Relaxed structures: In0.9375Al0.0625As0.875Sb0.125/In0.75Al0.1875Ga0.0625As0.6875Sb0.3125 on GaSb(001)

Each layer is strained to the substrate's lattice, and an alloy is one quasirandom cell.

Bulk In0.75Al0.1875Ga0.0625As0.6875Sb0.3125, strained in its (001) plane (3 Al, 11 As, 1 Ga, 12 In and 5 Sb atoms), relaxed in r2SCAN+rVV10:
32
Lattice="8.6394 0 0 0 8.6394 0 0 0 12.2513" pbc="T T T"
In 8.578 4.337 0.751
Ga 4.387 4.429 0.833
In 8.588 8.627 0.772
In 4.362 8.541 0.867
As 2.127 0.004 2.248
As 2.235 4.331 2.159
As 6.413 4.425 2.296
As 6.511 8.549 2.38
In 2.074 6.475 3.724
Al 6.558 6.472 3.692
In 2.177 2.172 3.76
In 6.466 2.184 3.751
Sb 4.428 6.499 5.239
As 8.505 6.488 5.181
As 4.345 2.126 5.299
As 8.618 2.147 5.267
In 8.56 4.35 6.709
In 4.385 4.235 6.836
In 8.503 8.605 6.809
In 4.469 0.067 6.94
Sb 2.115 4.333 8.384
Sb 2.136 8.628 8.424
Sb 6.52 4.318 8.597
As 6.517 8.624 8.626
Al 6.578 2.061 10.007
In 2.056 2.179 10.099
In 2.19 6.462 10.142
Al 6.478 6.556 10.077
As 8.501 2.145 11.526
As 8.535 6.496 11.474
Sb 4.429 2.237 11.583
As 4.443 6.407 11.564

A superlattice of the two layers (5 Al, 40 As, 2 Ga, 41 In and 8 Sb atoms), relaxed in r2SCAN:
96
Lattice="8.6394 0 0 0 8.6394 0 0 0 36.734" pbc="T T T"
In 8.633 8.631 0.632
In 4.293 0.067 0.753
In 4.315 4.261 0.812
In 8.617 4.326 0.76
As 6.496 0.017 2.196
As 2.113 8.638 2.235
As 2.143 4.323 2.31
As 6.472 4.306 2.327
In 2.14 2.133 3.801
In 6.487 2.105 3.791
In 2.172 6.508 3.812
In 6.45 6.537 3.768
As 4.325 2.028 5.319
As 8.623 2.138 5.321
As 8.612 6.506 5.286
As 4.331 6.601 5.368
In 4.39 4.29 6.72
Al 4.323 0.022 6.801
In 8.541 4.333 6.775
In 8.636 8.631 6.857
As 2.285 0.03 8.25
As 6.355 0.02 8.25
Sb 2.167 4.309 8.373
As 6.445 4.298 8.357
In 6.376 6.512 9.802
In 6.456 2.122 9.885
In 2.282 6.618 9.896
In 2.179 2.039 9.977
As 4.344 2.127 11.481
As 8.615 2.089 11.457
As 4.354 6.509 11.491
Sb 8.624 6.536 11.458
In 4.353 0.004 13.048
In 0.008 4.221 13.013
In 4.322 4.312 12.972
In 8.615 0.085 13.175
As 2.18 4.289 14.525
As 6.47 4.3 14.52
As 2.21 0.026 14.609
As 6.436 0.017 14.665
In 2.227 2.191 16.136
In 6.426 2.212 16.131
In 2.185 6.445 16.061
In 6.465 6.428 16.096
As 0 2.177 17.563
As 0.018 6.464 17.564
As 4.334 2.276 17.747
As 4.312 6.364 17.658
In 8.634 0.007 19.052
In 0.015 4.315 19.095
Ga 4.326 4.353 19.146
In 4.336 8.61 19.106
As 2.145 0.02 20.572
As 2.25 4.306 20.556
As 6.412 4.403 20.555
As 6.507 8.558 20.613
Al 6.549 6.471 21.947
In 6.472 2.173 22.043
In 2.18 2.151 22.133
In 2.1 6.49 22.056
As 8.493 6.494 23.468
As 4.371 2.12 23.634
As 8.6 2.142 23.604
Sb 4.458 6.501 23.56
In 8.549 4.363 25.03
In 8.497 8.593 25.136
In 4.395 4.236 25.169
In 4.478 0.063 25.276
Sb 2.113 4.338 26.716
Sb 2.137 8.625 26.759
Sb 6.524 4.322 26.944
As 6.521 8.619 26.968
Al 6.58 2.056 28.349
In 2.057 2.179 28.443
Al 6.48 6.563 28.429
In 2.192 6.463 28.493
As 8.531 6.507 29.833
As 8.497 2.135 29.875
Sb 4.438 2.229 29.94
As 4.452 6.419 29.925
In 8.557 4.335 31.344
Ga 4.405 4.431 31.437
In 8.579 8.629 31.406
In 4.372 8.542 31.509
As 2.229 4.334 32.711
As 2.122 0.003 32.883
As 6.418 4.425 32.937
As 6.517 8.549 33.056
In 2.175 2.217 34.342
In 2.053 6.435 34.314
In 6.463 2.197 34.438
Al 6.573 6.457 34.374
As 0.024 2.207 35.905
As 4.289 2.184 35.936
As 8.546 6.431 35.859
Sb 4.38 6.463 35.854
